Relaxed structures from a DFT study of CH3C(O)CC(CH3)O adsorbed on Ir(211)

They can include metastable forms and reference structures, such as a clean host or a free molecule. Learned potentials proposed many of the starting structures, and made any amorphous part.

A slab (C5H6Ir72O2), relaxed in rev-vdW-DF2 with the first 36 atoms held:
85
Lattice="10.5678 0 0 -2.1136 10.3543 0 0 0 27.5" pbc="T T F"
Ir 9.511 0.863 6
Ir 7.397 2.589 6
Ir 5.284 4.314 6
Ir 3.17 6.04 6
Ir 1.057 7.766 6
Ir -1.057 9.492 6
Ir 3.523 0 6.788
Ir 1.409 1.726 6.788
Ir -0.705 3.451 6.788
Ir 7.75 5.177 6.788
Ir 5.636 6.903 6.788
Ir 3.523 8.629 6.788
Ir 5.988 0.863 7.575
Ir 3.875 2.589 7.575
Ir 1.761 4.314 7.575
Ir -0.352 6.04 7.575
Ir 8.102 7.766 7.575
Ir 5.988 9.492 7.575
Ir 0 0 8.363
Ir 8.454 1.726 8.363
Ir 6.341 3.451 8.363
Ir 4.227 5.177 8.363
Ir 2.114 6.903 8.363
Ir 0 8.629 8.363
Ir 2.466 0.863 9.151
Ir 0.352 2.589 9.151
Ir 8.806 4.314 9.151
Ir 6.693 6.04 9.151
Ir 4.579 7.766 9.151
Ir 2.466 9.492 9.151
Ir 7.045 0 9.938
Ir 4.932 1.726 9.938
Ir 2.818 3.451 9.938
Ir 0.705 5.177 9.938
Ir -1.409 6.903 9.938
Ir 7.045 8.629 9.938
Ir 9.495 0.844 10.72
Ir 7.383 2.568 10.719
Ir 5.269 4.289 10.719
Ir 3.155 6.02 10.714
Ir 1.04 7.747 10.714
Ir -1.077 9.47 10.719
Ir 1.388 1.703 11.454
Ir 9.846 3.429 11.455
Ir 7.732 5.152 11.455
Ir 5.621 6.876 11.46
Ir 3.502 8.604 11.46
Ir 1.387 10.334 11.459
Ir 5.987 0.878 12.254
Ir 3.857 2.611 12.291
Ir 1.775 4.322 12.268
Ir -0.348 6.058 12.273
Ir 8.127 7.755 12.289
Ir 6.004 9.492 12.254
Ir 8.46 1.732 13.147
Ir 4.238 5.185 13.116
Ir 2.117 6.907 13.125
Ir 0.006 8.639 13.125
Ir 6.339 3.454 13.152
Ir -2.109 10.351 13.15
Ir 2.462 0.853 13.781
Ir 0.352 2.558 13.77
Ir 8.777 4.3 13.771
Ir 6.689 6.034 13.781
Ir 4.57 7.756 13.775
Ir 2.459 9.479 13.775
Ir 4.896 1.633 14.501
Ir 0.615 5.067 14.52
Ir 6.962 8.576 14.501
Ir 4.874 10.284 14.498
Ir 2.772 3.412 14.557
Ir 9.132 6.851 14.554
O 3.015 4.257 16.372
C 1.112 5.684 16.358
O -0.825 7.062 16.464
C 2.352 5.233 16.902
C 0.22 6.564 17.039
H 4.145 5.58 17.98
C 3.084 5.843 18.07
H 2.983 6.934 18.09
C 0.313 6.973 18.486
H 1.022 7.807 18.606
H -0.675 7.322 18.81
H 2.715 5.443 19.027
H 0.641 6.151 19.132

A slab (C5H6Ir72O2), relaxed in rev-vdW-DF2 with the first 36 atoms held:
85
Lattice="10.5678 0 0 -2.1136 10.3543 0 0 0 27.5" pbc="T T F"
Ir 9.511 0.863 6
Ir 7.397 2.589 6
Ir 5.284 4.314 6
Ir 3.17 6.04 6
Ir 1.057 7.766 6
Ir -1.057 9.492 6
Ir 3.523 0 6.788
Ir 1.409 1.726 6.788
Ir -0.705 3.451 6.788
Ir 7.75 5.177 6.788
Ir 5.636 6.903 6.788
Ir 3.523 8.629 6.788
Ir 5.988 0.863 7.575
Ir 3.875 2.589 7.575
Ir 1.761 4.314 7.575
Ir -0.352 6.04 7.575
Ir 8.102 7.766 7.575
Ir 5.988 9.492 7.575
Ir 0 0 8.363
Ir 8.454 1.726 8.363
Ir 6.341 3.451 8.363
Ir 4.227 5.177 8.363
Ir 2.114 6.903 8.363
Ir 0 8.629 8.363
Ir 2.466 0.863 9.151
Ir 0.352 2.589 9.151
Ir 8.806 4.314 9.151
Ir 6.693 6.04 9.151
Ir 4.579 7.766 9.151
Ir 2.466 9.492 9.151
Ir 7.045 0 9.938
Ir 4.932 1.726 9.938
Ir 2.818 3.451 9.938
Ir 0.705 5.177 9.938
Ir -1.409 6.903 9.938
Ir 7.045 8.629 9.938
Ir 9.496 0.843 10.72
Ir 7.381 2.564 10.719
Ir 5.269 4.294 10.714
Ir 3.154 6.021 10.714
Ir 1.035 7.746 10.718
Ir -1.074 9.473 10.719
Ir 1.391 1.704 11.455
Ir 9.845 3.426 11.454
Ir 7.734 5.152 11.459
Ir 5.616 6.878 11.46
Ir 3.499 8.608 11.46
Ir 1.388 10.332 11.455
Ir 5.973 0.885 12.289
Ir 3.892 2.596 12.273
Ir 1.767 4.33 12.268
Ir -0.327 6.027 12.291
Ir 8.118 7.767 12.254
Ir 5.987 9.507 12.254
Ir 0.006 0.008 13.147
Ir 6.349 3.46 13.124
Ir 4.23 5.182 13.124
Ir 2.119 6.915 13.115
Ir 8.45 1.73 13.15
Ir 0.003 8.628 13.152
Ir 2.458 0.831 13.771
Ir 0.323 2.582 13.77
Ir 8.798 4.309 13.781
Ir 6.682 6.031 13.775
Ir 4.572 7.755 13.775
Ir 2.461 9.486 13.781
Ir 2.729 3.342 14.519
Ir 9.075 6.85 14.502
Ir 6.987 8.558 14.498
Ir 4.897 10.262 14.501
Ir 4.886 1.689 14.554
Ir 0.676 5.125 14.557
C 3.248 3.97 16.349
O 1.465 5.544 16.364
O 4.987 2.349 16.456
C 2.561 5.099 16.888
C 4.299 3.284 17.025
H 2.545 6.937 17.947
C 3.022 5.954 18.041
H 4.111 6.08 18.045
C 4.705 3.482 18.462
H 5.378 4.348 18.556
H 5.255 2.592 18.791
H 2.72 5.521 19.007
H 3.845 3.644 19.121

A slab (C5H6Ir72O2), relaxed in rev-vdW-DF2 with the first 36 atoms held:
85
Lattice="10.5678 0 0 -2.1136 10.3543 0 0 0 27.5" pbc="T T F"
Ir 9.511 0.863 6
Ir 7.397 2.589 6
Ir 5.284 4.314 6
Ir 3.17 6.04 6
Ir 1.057 7.766 6
Ir -1.057 9.492 6
Ir 3.523 0 6.788
Ir 1.409 1.726 6.788
Ir -0.705 3.451 6.788
Ir 7.75 5.177 6.788
Ir 5.636 6.903 6.788
Ir 3.523 8.629 6.788
Ir 5.988 0.863 7.575
Ir 3.875 2.589 7.575
Ir 1.761 4.314 7.575
Ir -0.352 6.04 7.575
Ir 8.102 7.766 7.575
Ir 5.988 9.492 7.575
Ir 0 0 8.363
Ir 8.454 1.726 8.363
Ir 6.341 3.451 8.363
Ir 4.227 5.177 8.363
Ir 2.114 6.903 8.363
Ir 0 8.629 8.363
Ir 2.466 0.863 9.151
Ir 0.352 2.589 9.151
Ir 8.806 4.314 9.151
Ir 6.693 6.04 9.151
Ir 4.579 7.766 9.151
Ir 2.466 9.492 9.151
Ir 7.045 0 9.938
Ir 4.932 1.726 9.938
Ir 2.818 3.451 9.938
Ir 0.705 5.177 9.938
Ir -1.409 6.903 9.938
Ir 7.045 8.629 9.938
Ir 9.491 0.842 10.719
Ir 7.381 2.57 10.72
Ir 5.269 4.294 10.719
Ir 3.155 6.014 10.718
Ir 1.042 7.746 10.714
Ir -1.074 9.473 10.714
Ir 1.387 1.705 11.459
Ir 9.843 3.429 11.454
Ir 7.732 5.155 11.455
Ir 5.619 6.878 11.455
Ir 3.507 8.601 11.46
Ir 1.389 10.33 11.46
Ir 6.004 0.864 12.254
Ir 3.873 2.604 12.254
Ir 1.744 4.337 12.291
Ir -0.338 6.048 12.267
Ir 8.106 7.784 12.273
Ir 6.013 9.481 12.288
Ir 0.007 0.01 13.124
Ir 8.46 1.722 13.15
Ir 6.347 3.459 13.147
Ir 2.125 6.911 13.114
Ir 0.004 8.633 13.123
Ir 4.226 5.18 13.152
Ir 2.459 0.851 13.775
Ir 0.349 2.579 13.781
Ir 8.808 4.284 13.77
Ir 6.663 6.026 13.772
Ir 4.576 7.76 13.781
Ir 2.457 9.482 13.775
Ir 4.874 1.655 14.498
Ir 2.783 3.359 14.502
Ir 9.069 6.793 14.517
Ir 4.848 10.302 14.501
Ir 0.661 5.139 14.558
Ir 7.018 8.578 14.555
C -0.978 7.44 16.337
O 0.933 6.024 16.351
O 7.642 8.801 16.46
C 0.282 7.02 16.859
C 8.699 8.314 17.023
H 2.119 7.517 17.795
C 1.05 7.697 17.965
H 0.866 8.777 17.992
C -1.761 8.722 18.47
H -1.123 9.615 18.567
H 7.806 8.988 18.83
H 0.79 7.273 18.948
H -1.342 7.93 19.099
